Relaxed structures: P63/mmc Ti(0001) on I41/amd Mo2N(100)

9 cells of Ti(0001) on 2 of Mo2N(100), with [2-1-10] along [010]; the film is strained by +4.0% and −3.2% in the plane and −0.8% along its normal. The learned potential PET-MAD placed the film on the substrate, for up to three pairs of terminations. DFT then relaxed up to 6 Å on each side of the interface, with the rest of the substrate held and the rest of the film rigid, and the same atoms of each slab alone.

The interface (Mo48N24Ti45), relaxed in r2SCAN+rVV10:
117
Lattice="-8.5105 0 0 -4.2552 -7.9133 0 0 0 35.84" pbc="T T F"
N -10.639 -7.761 6.856
N -6.383 -7.761 6.856
N -8.511 -2.146 6.855
N -4.256 -2.146 6.855
Mo -6.382 -1.94 7.146
Mo -2.127 -1.94 7.146
Mo -8.512 -0.049 7.15
Mo -4.257 -0.049 7.15
Mo -10.639 -5.778 7.255
Mo -6.383 -5.778 7.255
Mo -8.508 -4.122 7.254
Mo -4.253 -4.122 7.254
Mo -8.514 -1.908 9.108
Mo -4.259 -1.908 9.108
Mo -6.379 -0.078 9.104
Mo -2.124 -0.078 9.104
Mo -8.51 -6.163 9.246
Mo -4.255 -6.163 9.246
N -10.639 -5.869 9.24
N -6.384 -5.869 9.24
N -8.51 -4.031 9.239
N -4.255 -4.031 9.239
Mo -6.38 -3.735 9.243
Mo -2.125 -3.735 9.243
Mo -8.508 -7.783 11.348
Mo -4.253 -7.783 11.348
Mo -10.639 -5.835 11.342
Mo -6.384 -5.835 11.342
Mo -8.509 -4.058 11.344
Mo -4.254 -4.058 11.344
Mo -6.384 -2.108 11.348
Mo -2.128 -2.108 11.348
N -8.517 -1.959 11.256
N -4.261 -1.959 11.256
N -6.385 -0.022 11.255
N -2.13 -0.022 11.255
Mo -8.505 -6.044 13.423
Mo -4.257 -6.035 13.444
Mo -2.136 -3.844 13.422
Mo -8.506 -1.875 13.405
Mo -4.25 -1.871 13.418
Mo -6.384 -0.102 13.4
Mo -2.143 -0.109 13.412
N -6.378 -5.951 13.455
N -10.63 -5.948 13.49
N -8.514 -3.944 13.488
Mo -6.383 -3.857 13.463
N -4.259 -3.943 13.462
Mo -8.512 -7.761 15.516
Mo -4.242 -7.747 15.531
Mo -6.386 -2.127 15.542
Mo -2.132 -2.129 15.509
N -8.523 -1.92 15.541
Mo -10.632 -5.868 15.586
Mo -6.362 -5.867 15.596
Mo -8.482 -4.015 15.56
Mo -4.261 -4.048 15.595
N -4.275 -1.956 15.57
N -6.374 -0.036 15.559
N -2.115 -0.027 15.569
Mo -10.671 -7.795 17.629
Mo -4.187 -6.052 17.644
Mo -8.493 -5.832 17.64
Mo -2.144 -3.914 17.604
Mo -8.52 -2.084 17.597
N -6.332 -5.997 17.711
Mo -6.403 -3.903 17.667
N -4.263 -3.94 17.728
Mo -4.298 -1.798 17.68
Mo -2.164 -0.187 17.67
N -8.594 -3.911 18.44
N -10.372 -5.973 18.691
Ti -6.13 -6.339 19.736
Ti -8.833 -7.181 19.777
Ti -4.367 -3.94 19.77
Ti -6.042 -1.525 19.773
Ti -8.706 -0.798 19.756
Ti -9.979 -4.325 19.994
Ti -2.831 -1.495 19.963
Ti -7.405 -3.857 20.103
Ti -11.66 -6.5 20.189
Ti -10.138 -7.661 22.227
Ti -7.298 -7.571 22.195
Ti -8.738 -5.12 22.231
Ti -5.799 -4.895 22.246
Ti -4.529 -2.284 22.18
Ti -4.606 -7.603 22.279
Ti -3.065 -4.788 22.291
Ti -1.534 -2.397 22.256
Ti -7.349 -2.188 22.279
Ti -11.58 -6.581 24.514
Ti -8.743 -6.581 24.514
Ti -5.907 -6.581 24.514
Ti -10.162 -3.943 24.514
Ti -7.325 -3.943 24.514
Ti -4.488 -3.943 24.514
Ti -8.743 -1.305 24.514
Ti -5.907 -1.305 24.514
Ti -3.07 -1.305 24.514
Ti -10.165 -7.64 26.853
Ti -7.329 -7.64 26.853
Ti -4.492 -7.64 26.853
Ti -8.747 -5.002 26.853
Ti -5.91 -5.002 26.853
Ti -3.074 -5.002 26.853
Ti -7.329 -2.364 26.853
Ti -4.492 -2.364 26.853
Ti -1.655 -2.364 26.853
Ti -11.586 -6.636 29.015
Ti -8.749 -6.636 29.015
Ti -5.912 -6.636 29.015
Ti -10.167 -3.998 29.015
Ti -7.33 -3.998 29.015
Ti -4.494 -3.998 29.015
Ti -8.749 -1.36 29.015
Ti -5.912 -1.36 29.015
Ti -3.075 -1.36 29.015

The strained slab of P63/mmc Ti(0001) alone (Ti45), relaxed in r2SCAN+rVV10:
45
Lattice="-8.5105 0 0 -4.2552 -7.9133 0 0 0 22.4" pbc="T T F"
Ti -11.628 -6.674 6.717
Ti -8.794 -6.677 6.71
Ti -5.953 -6.671 6.714
Ti -10.211 -4.034 6.714
Ti -7.375 -4.037 6.715
Ti -4.539 -4.037 6.711
Ti -8.796 -1.399 6.711
Ti -5.958 -1.399 6.711
Ti -3.12 -1.398 6.716
Ti -10.205 -7.681 8.854
Ti -7.37 -7.676 8.852
Ti -4.535 -7.681 8.853
Ti -8.791 -5.045 8.851
Ti -5.951 -5.04 8.855
Ti -3.117 -5.038 8.852
Ti -7.373 -2.402 8.851
Ti -4.536 -2.404 8.852
Ti -1.696 -2.403 8.855
Ti -11.615 -6.621 11.201
Ti -8.778 -6.621 11.201
Ti -5.941 -6.621 11.201
Ti -10.196 -3.984 11.201
Ti -7.359 -3.984 11.201
Ti -4.523 -3.984 11.201
Ti -8.778 -1.346 11.201
Ti -5.941 -1.346 11.201
Ti -3.104 -1.346 11.201
Ti -10.2 -7.68 13.539
Ti -7.363 -7.68 13.539
Ti -4.526 -7.68 13.539
Ti -8.782 -5.043 13.539
Ti -5.945 -5.043 13.539
Ti -3.108 -5.043 13.539
Ti -7.363 -2.405 13.539
Ti -4.526 -2.405 13.539
Ti -1.69 -2.405 13.539
Ti -11.62 -6.676 15.701
Ti -8.783 -6.676 15.701
Ti -5.947 -6.676 15.701
Ti -10.202 -4.038 15.701
Ti -7.365 -4.038 15.701
Ti -4.528 -4.038 15.701
Ti -8.783 -1.401 15.701
Ti -5.947 -1.401 15.701
Ti -3.11 -1.401 15.701
